Relaxed structures: Co3Sn2 with Au on 4 of 12 Co sites

The cell and atoms relaxed within their starting symmetry. The learned potential PET-MAD chose the sites of any additives.

The crystal (Au4Co8Sn8), relaxed in r2SCAN:
{"group": "P2_1/c", "cell": {"a": 5.472, "b": 8.563, "c": 7.318, "beta": 90.9}, "sites": [["Au", "4e", 0.001, 0.1164, 0.2489], ["Co", "4e", 0.2764, 0.125, 0.914], ["Co", "4e", 0.4938, 0.1292, 0.2177], ["Sn", "4e", 0.2506, 0.6414, 0.5985], ["Sn", "4e", 0.2984, 0.1031, 0.5627]]}
